Relaxed structures from a DFT study of these cases:
- a Ga dangling bond (backed by three N) with Si in place of the Ga near the interface of SiO2 on the polar faces of Al0.25Ga0.75N
- a Ga dangling bond (backed by three N) near the interface of SiO2 on the polar faces of Al0.25Ga0.75N

They can include metastable forms and reference structures, such as a clean host or a free molecule. Learned potentials proposed many of the starting structures, and made any amorphous part.

A periodic cell (Al20Ga58H5N75O73Si34, charge +1, net moment 1 μB), relaxed in r2SCAN:
265
Lattice="11.4786 0 0 -0.4415 11.4701 0 0.8757 -0.6175 24.9292" pbc="T T T"
N 8.502 7.172 0.488
N 2.305 8.835 0.451
N 4.631 11.062 0.589
N 9.411 4.153 0.695
N 3.3 5.715 0.735
N 0.167 6.444 0.716
N 5.428 7.93 0.694
N 6.247 4.891 0.755
N 10.764 9.563 0.85
N 7.793 10.321 0.845
N 1.89 0.414 0.869
N 10.382 1.129 0.936
N 7.234 1.901 0.874
N 1.042 3.392 0.858
N 4.142 2.694 0.961
Ga 10.299 7.712 1.231
Ga 4.101 9.3 1.214
Ga 6.801 0.08 1.348
Ga 3.754 0.846 1.309
Ga 11.162 4.697 1.343
Ga 8.038 5.404 1.253
Ga 1.927 7.032 1.27
Ga 7.228 8.512 1.304
Al 1.062 10.065 1.282
Ga 9.023 2.388 1.409
Ga 2.795 3.972 1.433
Al 5.028 6.172 1.381
Al 9.493 10.852 1.439
Al 0.602 1.652 1.459
Ga 5.92 3.168 1.503
N 10.286 7.726 3.219
N 4.119 9.231 3.228
N 1.114 9.988 3.207
N 6.788 0.09 3.308
N 3.738 0.856 3.292
N 0.639 1.645 3.328
N 11.182 4.693 3.295
N 8.048 5.453 3.251
N 5.019 6.222 3.288
N 1.984 7.019 3.266
N 7.173 8.488 3.262
N 9.457 10.797 3.318
N 8.988 2.407 3.36
N 5.923 3.208 3.421
N 2.82 3.999 3.374
Ga 1.963 0.331 3.879
Ga 10.338 1.125 3.931
Ga 4.137 2.654 3.942
Ga 1.04 3.437 3.945
Ga 9.403 4.214 3.925
Al 6.333 4.98 3.921
Al 3.274 5.755 3.906
Ga 0.175 6.487 3.872
Ga 8.528 7.227 3.893
Al 5.438 7.994 3.864
Al 2.395 8.767 3.883
Ga 10.796 9.506 3.865
Ga 7.675 10.276 3.915
Ga 4.587 11.024 3.917
Ga 7.223 1.875 3.968
N 1.956 0.347 5.838
N 6.342 4.98 5.827
N 3.248 5.767 5.819
N 5.431 8.037 5.787
N 2.42 8.748 5.821
N 10.794 9.521 5.822
N 10.338 1.118 5.876
N 7.208 1.846 5.914
N 4.133 2.653 5.892
N 1.008 3.449 5.886
N 9.459 4.221 5.883
N 0.201 6.46 5.859
N 8.54 7.254 5.856
N 7.641 10.317 5.883
N 4.615 11.016 5.896
Ga 2.798 3.964 6.426
Al 11.199 4.707 6.449
Al 1.94 6.995 6.416
Al 6.783 0.093 6.485
Ga 3.717 0.846 6.48
Ga 0.634 1.627 6.473
Ga 8.999 2.404 6.455
Ga 5.915 3.192 6.485
Ga 8.1 5.473 6.516
Ga 5.03 6.258 6.49
Ga 10.32 7.753 6.46
Ga 7.194 8.516 6.496
Al 4.157 9.264 6.454
Ga 1.074 10.038 6.463
Ga 9.45 10.787 6.452
N 11.21 4.677 8.348
N 1.946 6.97 8.334
N 6.782 0.115 8.389
N 0.676 1.591 8.438
N 8.998 2.392 8.383
N 2.831 3.927 8.374
N 10.3 7.783 8.418
N 4.197 9.242 8.379
N 1.094 10.103 8.442
N 9.465 10.778 8.398
N 3.695 0.903 8.455
N 5.877 3.235 8.46
N 8.059 5.453 8.48
N 5.076 6.255 8.51
N 7.153 8.49 8.472
Al 4.13 2.689 8.92
Ga 0.134 6.477 8.947
Ga 2.404 8.767 8.933
Ga 10.331 1.112 8.981
Ga 7.229 1.916 9.018
Ga 1.06 3.405 8.995
Ga 9.44 4.171 9.014
Ga 3.288 5.693 8.974
Ga 7.683 10.291 9.005
Ga 4.583 11.054 9.031
Al 1.983 0.375 9.065
Al 6.344 4.96 9.127
Ga 8.537 7.254 9.106
Ga 10.803 9.55 9.088
Al 5.442 8.019 9.151
N 4.016 2.818 10.8
N 10.347 1.149 10.89
N 9.491 4.105 10.929
N 0.175 6.495 10.878
N 2.397 8.656 10.877
N 7.721 10.307 10.928
N 2.025 0.398 11.023
N 7.262 1.938 10.977
N 1.156 3.363 11.02
N 3.175 5.595 11.033
N 4.547 11.049 11.025
N 6.343 4.939 11.095
N 8.56 7.258 11.053
N 10.859 9.593 11.096
Al 1.896 6.929 11.203
N 5.352 8.072 11.156
Ga 6.818 0.125 11.522
Si 2.791 3.899 11.505
Ga 11.232 4.699 11.537
Ga 3.82 1.018 11.564
Al 0.597 1.54 11.59
Al 9.044 2.381 11.565
Ga 5.848 3.11 11.589
Ga 1.212 10.045 11.615
Ga 9.463 10.851 11.557
Ga 8.205 5.419 11.652
Ga 7.243 8.554 11.697
Al 3.966 9.35 11.667
Ga 5.023 6.213 11.813
Ga 10.352 7.759 11.758
O 5.039 1.962 12.982
O 2.652 9.809 13.1
O 11.732 0.985 13.205
O 6.961 -0.019 13.294
O 9.315 2.136 13.255
O 11.423 5.11 13.282
H 10.563 7.848 13.272
O 8.723 5.243 13.361
O 7.51 8.941 13.466
O 4.978 5.982 13.617
O 9.099 11.045 13.737
Si 10.302 1.091 13.975
Si 7.499 10.438 14.051
Si 10.1 5.223 14.196
O 3.26 7.694 14.49
Si 5.159 2.273 14.609
O 6.358 3.391 14.721
Si 2.996 9.276 14.657
Si 4.092 6.351 14.92
O 4.409 10.008 14.868
O 3.668 2.758 15.011
O 10.136 3.986 15.223
O 2.919 5.241 15.151
O 10.102 6.541 15.166
O 5.513 1.008 15.53
O 10.61 1.448 15.515
O 6.902 10.519 15.565
O 1.123 3.232 15.69
Si 2.65 3.765 15.773
O 7.734 5.59 15.838
O 1.906 9.512 15.819
Si 5.339 10.914 15.841
Si 11.04 2.946 16.033
Si 7.098 4.076 16.019
O 4.967 6.589 16.299
Si 8.933 6.661 16.265
O 8.634 8.261 16.49
O 10.932 9.632 16.623
O 8.099 3.008 16.706
O 5.885 4.286 17.075
Si 0.972 9.367 17.162
O 3.012 3.805 17.322
Si 9.481 9.38 17.329
O 4.826 10.552 17.318
O 10.578 3.061 17.588
Si 5.549 5.773 17.625
O 8.634 10.741 17.598
O 9.435 6.158 17.72
O 1.071 7.905 17.897
Si 9.012 2.961 18.063
O 1.44 10.511 18.231
O 6.887 6.292 18.435
Si 3.12 4.593 18.713
O 4.369 5.633 18.707
O 8.816 1.578 18.848
O 9.875 8.893 18.827
Si 8.46 0.014 18.927
O 1.804 5.506 18.938
Si 8.387 5.778 18.899
Si 4.908 10.975 18.883
O 8.508 4.162 19.043
O 6.889 -0.144 19.112
O 4.489 0.866 19.104
Si 1.363 7.03 19.262
Si 1.682 -0.399 19.759
O 3.382 3.401 19.755
O 4.426 9.692 19.767
O 2.104 1.148 19.966
O 2.586 7.769 20.015
Si 3.586 1.831 20.064
O 11.548 6.855 20.244
Si 9.945 9.825 20.166
O 8.649 10.77 20.24
O 11.181 10.855 20.164
O 8.869 6.492 20.261
Si 3.254 9.069 20.708
O 2.129 10.227 20.809
Si 10.161 7.106 21.034
O 10.03 8.7 21.304
O 4.35 1.895 21.483
O 5.788 -0.26 22.075
O 3.645 8.634 22.23
O 10.085 6.44 22.541
Si 5.256 1.161 22.582
O 5.35 4.169 23.249
O 6.15 8.636 23.167
O 11.486 4.279 23.293
O 1.55 7.316 23.254
O 6.46 1.929 23.361
O 10.206 1.911 23.392
O 8.788 4.103 23.395
O 2.757 4.699 23.356
O 7.399 6.248 23.401
O 1.558 0.879 23.504
O 4.686 6.601 23.549
Si 2.707 8.375 23.547
Ga 6.028 10.377 23.515
O 8.215 -0.566 23.568
O 8.743 8.322 23.571
O 10.352 10.342 23.617
O 4.14 0.665 23.732
Ga 7.026 3.709 23.727
Ga 1.196 5.573 23.685
Si 8.959 6.733 23.672
O 2.029 9.865 23.671
Si 10.217 3.457 23.803
Si 6.154 7.233 23.843
Ga 11.291 0.586 23.878
Si 4.209 5.069 23.858
Si 2.732 -0.052 24.034
Si 8.877 9.851 23.998
H 8.074 1.257 24.777
H 1.948 2.765 24.762
H 11.585 9.039 24.757
H 5.106 2.119 24.875

A periodic cell (Al20Ga58H5N75O73Si34, charge +1, net moment 1 μB), relaxed in r2SCAN:
265
Lattice="11.4786 0 0 -0.4415 11.4701 0 0.8757 -0.6175 24.9292" pbc="T T T"
N 2.291 8.829 0.44
N 8.483 7.169 0.486
N 4.611 11.055 0.578
N 9.392 4.148 0.685
N 6.231 4.885 0.747
N 3.285 5.708 0.722
N 0.149 6.438 0.7
N 5.412 7.92 0.682
N 1.024 3.386 0.849
N 10.744 9.553 0.836
N 7.77 10.312 0.835
N 1.869 0.408 0.861
N 10.363 1.125 0.928
N 7.213 1.894 0.864
N 4.122 2.689 0.954
Ga 8.02 5.399 1.244
Ga 10.28 7.703 1.219
Ga 4.084 9.29 1.2
Ga 6.78 0.073 1.336
Ga 3.733 0.838 1.296
Ga 11.144 4.691 1.329
Ga 1.91 7.024 1.255
Ga 7.208 8.505 1.296
Al 1.042 10.056 1.264
Al 0.583 1.647 1.45
Ga 9.001 2.382 1.396
Ga 2.775 3.967 1.423
Al 5.01 6.165 1.371
Al 9.473 10.845 1.419
Ga 5.9 3.16 1.494
N 8.023 5.441 3.241
N 10.261 7.712 3.205
N 4.096 9.217 3.213
N 1.09 9.973 3.19
N 6.763 0.079 3.295
N 3.715 0.845 3.28
N 0.616 1.636 3.32
N 8.96 2.396 3.346
N 11.159 4.68 3.284
N 4.995 6.209 3.281
N 1.962 7.002 3.256
N 7.148 8.475 3.251
N 9.431 10.784 3.298
N 5.897 3.195 3.413
N 2.797 3.987 3.367
Ga 10.769 9.493 3.844
Ga 1.939 0.315 3.861
Ga 10.309 1.111 3.91
Ga 4.112 2.64 3.934
Ga 1.019 3.426 3.936
Ga 9.378 4.2 3.909
Al 6.31 4.965 3.911
Al 3.251 5.739 3.899
Ga 0.15 6.475 3.855
Ga 8.502 7.215 3.88
Al 5.413 7.983 3.852
Al 2.373 8.752 3.865
Ga 7.649 10.265 3.902
Ga 4.562 11.01 3.902
Ga 7.197 1.86 3.958
N 1.927 0.324 5.817
N 6.316 4.959 5.819
N 3.222 5.74 5.824
N 0.17 6.442 5.843
N 8.508 7.236 5.843
N 5.403 8.02 5.774
N 2.395 8.725 5.799
N 10.757 9.501 5.798
N 10.303 1.099 5.852
N 7.177 1.827 5.903
N 4.104 2.635 5.891
N 0.985 3.434 5.887
N 9.429 4.204 5.866
N 7.608 10.3 5.868
N 4.585 10.996 5.877
Ga 0.598 1.597 6.439
Ga 8.97 2.385 6.44
Ga 2.776 3.935 6.427
Al 11.164 4.693 6.427
Al 1.907 6.979 6.393
Ga 10.286 7.736 6.442
Al 4.128 9.248 6.445
Ga 1.04 10.01 6.432
Ga 9.415 10.768 6.434
Al 6.747 0.073 6.478
Ga 3.689 0.819 6.468
Ga 5.889 3.173 6.482
Ga 8.074 5.455 6.505
Ga 5.014 6.245 6.473
Ga 7.165 8.501 6.486
N 11.166 4.659 8.33
N 1.908 6.945 8.312
N 6.737 0.093 8.377
N 3.655 0.871 8.43
N 0.631 1.559 8.399
N 8.972 2.374 8.365
N 2.804 3.893 8.435
N 10.261 7.756 8.398
N 4.162 9.221 8.367
N 1.048 10.059 8.396
N 9.423 10.754 8.378
N 5.849 3.211 8.457
N 8.029 5.431 8.468
N 5.055 6.238 8.499
N 7.12 8.47 8.461
Al 4.13 2.616 8.935
Ga 0.979 3.362 8.918
Ga 3.268 5.71 8.904
Ga 0.094 6.458 8.933
Ga 2.369 8.749 8.911
Al 1.938 0.329 9.027
Ga 10.29 1.081 8.969
Ga 7.208 1.884 9.009
Ga 9.398 4.147 9.013
Ga 7.64 10.276 9
Al 6.322 4.939 9.126
Ga 8.5 7.234 9.099
Al 5.411 8.009 9.148
Ga 10.758 9.524 9.067
Ga 4.536 11.038 9.065
N 4.012 2.78 10.832
N 2.358 8.613 10.848
N 1.904 0.303 10.91
N 10.311 1.125 10.876
N 7.253 1.914 10.947
N 9.471 4.08 10.931
N 0.134 6.462 10.858
N 7.674 10.296 10.918
N 1.14 3.329 11.014
N 3.131 5.558 11.046
N 8.521 7.238 11.044
N 4.491 11.026 11.033
Si 2.762 3.876 11.055
N 6.341 4.935 11.086
N 5.317 8.045 11.149
N 10.791 9.545 11.07
Al 1.846 6.901 11.205
Ga 6.748 0.118 11.52
Ga 11.2 4.683 11.547
Ga 1.15 9.996 11.548
Ga 9.418 10.828 11.549
Al 0.577 1.459 11.559
Al 9.019 2.348 11.562
Ga 5.874 3.111 11.601
Ga 8.201 5.408 11.672
Ga 10.303 7.737 11.748
Ga 7.211 8.55 11.69
Al 3.92 9.328 11.669
Ga 3.66 0.914 11.843
Ga 5.047 6.204 11.831
O 5.286 2.162 13.058
O 2.653 9.682 13.091
O 11.719 0.96 13.185
O 6.954 -0.034 13.284
O 9.316 2.139 13.255
O 11.477 5.109 13.276
H 10.551 7.81 13.257
O 8.793 5.295 13.369
O 7.508 8.931 13.457
O 4.98 5.982 13.626
O 9.091 11.043 13.731
Si 10.304 1.089 13.971
Si 7.493 10.43 14.043
Si 10.165 5.246 14.215
O 3.414 7.762 14.645
Si 5.299 2.404 14.662
Si 3.03 9.323 14.686
O 6.462 3.535 14.845
O 4.358 10.202 14.874
O 3.779 2.845 15.035
Si 4.166 6.363 14.978
O 10.216 4.001 15.232
O 2.946 5.293 15.181
O 10.19 6.557 15.199
O 10.654 1.462 15.501
O 5.654 1.126 15.577
O 6.907 10.517 15.559
O 1.207 3.23 15.699
Si 2.722 3.803 15.799
O 1.907 9.545 15.82
Si 5.371 11.012 15.847
O 7.845 5.621 15.932
Si 11.117 2.947 16.032
Si 7.218 4.116 16.15
O 5.08 6.518 16.34
Si 9.037 6.701 16.316
O 8.7 8.295 16.507
O 10.952 9.707 16.656
O 8.226 3.018 16.769
Si 0.994 9.419 17.174
O 3.091 3.862 17.347
O 6.041 4.279 17.256
O 4.885 10.631 17.332
Si 9.507 9.429 17.36
O 10.696 3.058 17.602
O 8.635 10.773 17.636
Si 5.647 5.779 17.714
O 9.544 6.23 17.78
O 1.081 7.957 17.912
Si 9.141 2.979 18.118
O 1.476 10.557 18.244
O 6.979 6.335 18.509
Si 3.176 4.649 18.739
O 4.438 5.675 18.77
Si 5.388 -0.42 18.896
O 8.934 1.606 18.922
O 1.86 5.568 18.935
Si 8.488 5.818 18.945
O 9.904 8.93 18.854
Si 8.498 0.058 18.977
O 4.506 0.928 19.113
O 8.65 4.203 19.078
O 6.919 -0.036 19.156
Si 1.405 7.085 19.269
Si 1.706 -0.348 19.767
O 3.4 3.456 19.789
O 4.466 9.759 19.775
O 2.114 1.203 19.966
O 2.63 7.838 20.003
Si 3.596 1.882 20.076
Si 9.981 9.855 20.195
O 11.207 10.899 20.176
O 8.939 6.527 20.317
O 11.614 6.888 20.28
O 8.669 10.779 20.282
Si 3.29 9.133 20.71
O 2.165 10.291 20.821
Si 10.233 7.142 21.076
O 10.104 8.737 21.337
O 4.344 1.92 21.504
O 5.781 -0.251 22.07
O 3.655 8.674 22.235
Si 5.245 1.165 22.588
O 10.138 6.466 22.583
O 5.346 4.174 23.236
O 1.563 7.304 23.227
O 6.149 8.631 23.158
O 11.485 4.257 23.286
O 2.748 4.691 23.345
O 6.448 1.929 23.376
O 10.181 1.905 23.385
O 8.781 4.109 23.383
O 7.4 6.246 23.389
O 1.542 0.876 23.494
O 4.676 6.6 23.534
Si 2.703 8.377 23.534
Ga 6.011 10.371 23.506
O 8.198 -0.567 23.561
O 8.732 8.321 23.555
O 10.334 10.342 23.625
O 4.126 0.652 23.729
Ga 7.019 3.711 23.72
Ga 1.184 5.567 23.666
Si 8.96 6.735 23.669
O 2 9.856 23.671
Si 10.205 3.452 23.793
Si 4.199 5.066 23.843
Si 6.149 7.226 23.829
Ga 11.275 0.587 23.87
Si 2.713 -0.059 24.025
Si 8.857 9.848 23.989
H 11.564 9.028 24.743
H 8.048 1.251 24.767
H 1.931 2.758 24.752
H 5.09 2.118 24.869

A periodic cell (Al20Ga58H5N75O73Si34, charge -1, net moment 1 μB), relaxed in r2SCAN:
265
Lattice="11.4786 0 0 -0.4415 11.4701 0 0.8757 -0.6175 24.9292" pbc="T T T"
N 2.263 8.841 0.412
N 8.458 7.183 0.481
N 9.361 4.157 0.649
N 4.584 11.056 0.552
N 6.207 4.893 0.712
N 3.26 5.718 0.682
N 0.12 6.447 0.662
N 5.391 7.927 0.652
N 1.833 0.411 0.831
N 7.183 1.901 0.834
N 0.993 3.393 0.811
N 10.715 9.562 0.809
N 7.742 10.319 0.804
N 10.333 1.135 0.899
N 4.092 2.697 0.922
Ga 7.992 5.406 1.234
Ga 1.881 7.029 1.231
Ga 10.256 7.712 1.21
Ga 4.057 9.293 1.187
Ga 6.751 0.082 1.321
Ga 3.701 0.846 1.274
Ga 11.113 4.699 1.303
Al 4.983 6.171 1.348
Ga 7.178 8.515 1.29
Al 1.011 10.063 1.254
Al 0.553 1.655 1.429
Ga 8.968 2.392 1.376
Ga 2.745 3.976 1.394
Al 9.443 10.854 1.4
Ga 5.87 3.168 1.47
N 3.679 0.851 3.243
N 11.121 4.689 3.244
N 7.985 5.445 3.214
N 4.962 6.214 3.246
N 1.927 7.008 3.214
N 10.227 7.717 3.181
N 7.11 8.483 3.229
N 4.061 9.22 3.183
N 1.054 9.98 3.166
N 6.724 0.088 3.265
N 0.581 1.644 3.288
N 8.922 2.406 3.314
N 2.762 3.996 3.323
N 9.393 10.793 3.269
N 5.863 3.205 3.378
Ga 0.118 6.478 3.844
Al 5.374 7.984 3.844
Al 2.336 8.755 3.848
Ga 10.73 9.501 3.83
Ga 1.905 0.327 3.851
Ga 10.273 1.123 3.892
Ga 7.158 1.871 3.946
Ga 4.076 2.649 3.914
Ga 0.984 3.438 3.913
Ga 9.345 4.208 3.899
Al 6.27 4.97 3.903
Al 3.216 5.745 3.878
Ga 8.464 7.218 3.866
Ga 7.608 10.274 3.889
Ga 4.522 11.018 3.889
N 1.884 0.335 5.789
N 10.256 1.113 5.817
N 4.062 2.642 5.843
N 0.943 3.449 5.838
N 9.391 4.212 5.84
N 6.269 4.963 5.796
N 3.181 5.748 5.777
N 0.135 6.444 5.812
N 8.462 7.236 5.811
N 5.357 8.019 5.751
N 2.352 8.726 5.764
N 10.707 9.506 5.77
N 7.556 10.306 5.836
N 4.536 11.001 5.843
N 7.13 1.834 5.875
Ga 0.554 1.625 6.423
Ga 8.921 2.395 6.432
Ga 2.737 3.947 6.426
Al 11.13 4.693 6.43
Al 1.876 6.973 6.391
Ga 10.243 7.729 6.417
Al 4.083 9.253 6.433
Ga 0.998 10.015 6.407
Ga 9.362 10.785 6.407
Al 6.693 0.08 6.467
Ga 3.65 0.839 6.471
Ga 5.832 3.177 6.489
Ga 8.024 5.453 6.499
Ga 4.955 6.239 6.487
Ga 7.118 8.502 6.472
N 6.671 0.097 8.347
N 8.916 2.387 8.343
N 11.129 4.662 8.318
N 1.874 6.939 8.291
N 4.111 9.22 8.334
N 9.352 10.778 8.333
N 3.608 0.89 8.406
N 0.574 1.596 8.351
N 5.796 3.212 8.439
N 2.764 3.904 8.355
N 7.979 5.426 8.447
N 10.205 7.739 8.353
N 7.074 8.469 8.428
N 0.989 10.057 8.353
N 4.997 6.227 8.482
Ga 10.248 1.105 8.946
Ga 0.065 6.461 8.922
Ga 2.326 8.741 8.884
Al 1.879 0.362 8.972
Ga 7.146 1.885 9.001
Al 4.05 2.652 8.999
Ga 0.992 3.388 8.977
Ga 9.362 4.154 9.015
Ga 3.211 5.666 9.007
Ga 10.666 9.52 8.978
Ga 7.566 10.287 8.979
Al 6.266 4.936 9.135
Ga 8.446 7.224 9.084
Al 5.359 8 9.127
Ga 4.465 11.044 9.103
N 1.746 0.315 10.798
N 10.231 1.145 10.849
N 3.99 2.89 10.821
N 11.572 6.482 10.841
N 2.276 8.67 10.833
N 7.194 1.903 10.924
N 9.422 4.091 10.935
N 7.608 10.295 10.888
N 1.092 3.348 10.975
N 8.471 7.223 11.021
N 10.65 9.518 10.96
N 4.461 10.951 11.023
N 6.31 4.943 11.089
N 3.09 5.617 11.06
N 5.294 8.01 11.087
Al 1.803 6.941 11.241
Ga 0.981 10.031 11.225
Ga 6.652 0.111 11.509
Al 0.527 1.505 11.498
Si 2.753 3.855 11.514
Ga 11.187 4.673 11.513
Ga 9.344 10.845 11.479
Al 8.943 2.354 11.551
Ga 5.778 3.099 11.558
Ga 7.153 8.54 11.646
Ga 8.148 5.404 11.689
Ga 10.242 7.73 11.707
Al 3.919 9.269 11.678
Ga 4.966 6.196 11.809
Ga 3.522 0.818 12.273
O 11.679 1.024 13.131
O 5.465 2.26 13.138
O 11.464 5.152 13.242
H 10.501 7.854 13.212
O 3.041 9.16 13.233
O 6.923 -0.074 13.272
O 9.25 2.151 13.253
O 8.784 5.328 13.394
O 7.523 8.913 13.409
O 4.998 6.201 13.64
O 9.085 11.052 13.68
Si 10.279 1.11 13.923
Si 7.504 10.411 13.992
Si 10.175 5.261 14.203
Si 5.427 2.427 14.722
Si 3.216 9.215 14.847
O 6.514 3.612 15.002
O 4.345 10.338 15.045
O 3.896 2.772 15.145
Si 4.337 6.327 15.106
O 10.291 4.009 15.223
O 3.096 5.255 15.197
O 10.235 6.555 15.221
O 3.684 7.773 15.352
O 10.681 1.465 15.456
O 6.992 10.482 15.537
O 5.869 1.173 15.646
O 1.298 3.215 15.654
Si 2.819 3.772 15.796
O 1.899 9.522 15.779
Si 5.499 11.055 15.9
Si 11.206 2.931 15.975
O 7.992 5.527 16.097
Si 7.346 4.03 16.301
O 5.356 6.228 16.396
Si 9.14 6.665 16.39
O 8.736 8.245 16.582
O 10.96 9.71 16.706
O 8.385 2.905 16.818
Si 1.029 9.419 17.144
O 3.134 3.858 17.366
Si 9.525 9.402 17.414
O 5.137 10.676 17.426
O 6.275 4.114 17.528
O 10.86 3.016 17.574
O 8.62 10.721 17.725
Si 5.822 5.634 17.844
O 9.704 6.245 17.856
O 1.11 7.977 17.94
Si 9.33 2.917 18.143
O 1.534 10.566 18.206
O 7.126 6.256 18.643
Si 3.247 4.652 18.745
O 4.55 5.622 18.832
O 1.956 5.604 18.931
O 9.938 8.897 18.906
Si 5.515 -0.367 18.973
O 9.154 1.562 18.991
Si 8.659 5.767 19.005
Si 8.585 0.058 19.075
O 4.561 0.941 19.139
O 8.869 4.156 19.102
O 7.011 0.096 19.336
Si 1.492 7.11 19.276
Si 1.764 -0.343 19.722
O 3.42 3.465 19.812
O 4.575 9.791 19.818
O 2.141 1.215 19.921
O 2.729 7.874 19.982
Si 3.619 1.891 20.07
Si 10.061 9.829 20.232
O 11.273 10.883 20.154
O 11.743 6.878 20.34
O 9.088 6.467 20.391
O 8.746 10.743 20.367
Si 3.368 9.168 20.71
O 2.239 10.325 20.785
Si 10.361 7.128 21.134
O 10.238 8.723 21.377
O 4.327 1.924 21.518
O 5.764 -0.248 22.073
O 3.671 8.705 22.249
Si 5.23 1.165 22.593
O 10.219 6.483 22.657
O 6.167 8.632 23.122
O 5.332 4.181 23.202
O 1.565 7.308 23.187
O 10.155 1.908 23.349
O 8.765 4.109 23.332
O 11.486 4.231 23.258
O 2.734 4.714 23.301
O 6.432 1.935 23.368
O 7.414 6.259 23.368
O 8.174 -0.56 23.533
O 1.519 0.885 23.458
O 4.682 6.604 23.496
O 8.739 8.335 23.512
Si 2.684 8.394 23.519
Ga 5.99 10.363 23.504
Ga 1.159 5.574 23.638
O 1.96 9.866 23.629
O 10.31 10.361 23.596
O 4.102 0.648 23.719
Ga 7.004 3.723 23.701
Si 8.969 6.755 23.671
Si 10.184 3.454 23.762
Si 4.185 5.077 23.809
Si 6.15 7.231 23.803
Ga 11.254 0.601 23.851
Si 2.681 -0.056 24.001
Si 8.836 9.861 23.964
H 8.018 1.256 24.737
H 1.896 2.764 24.715
H 11.538 9.034 24.717
H 5.064 2.13 24.84
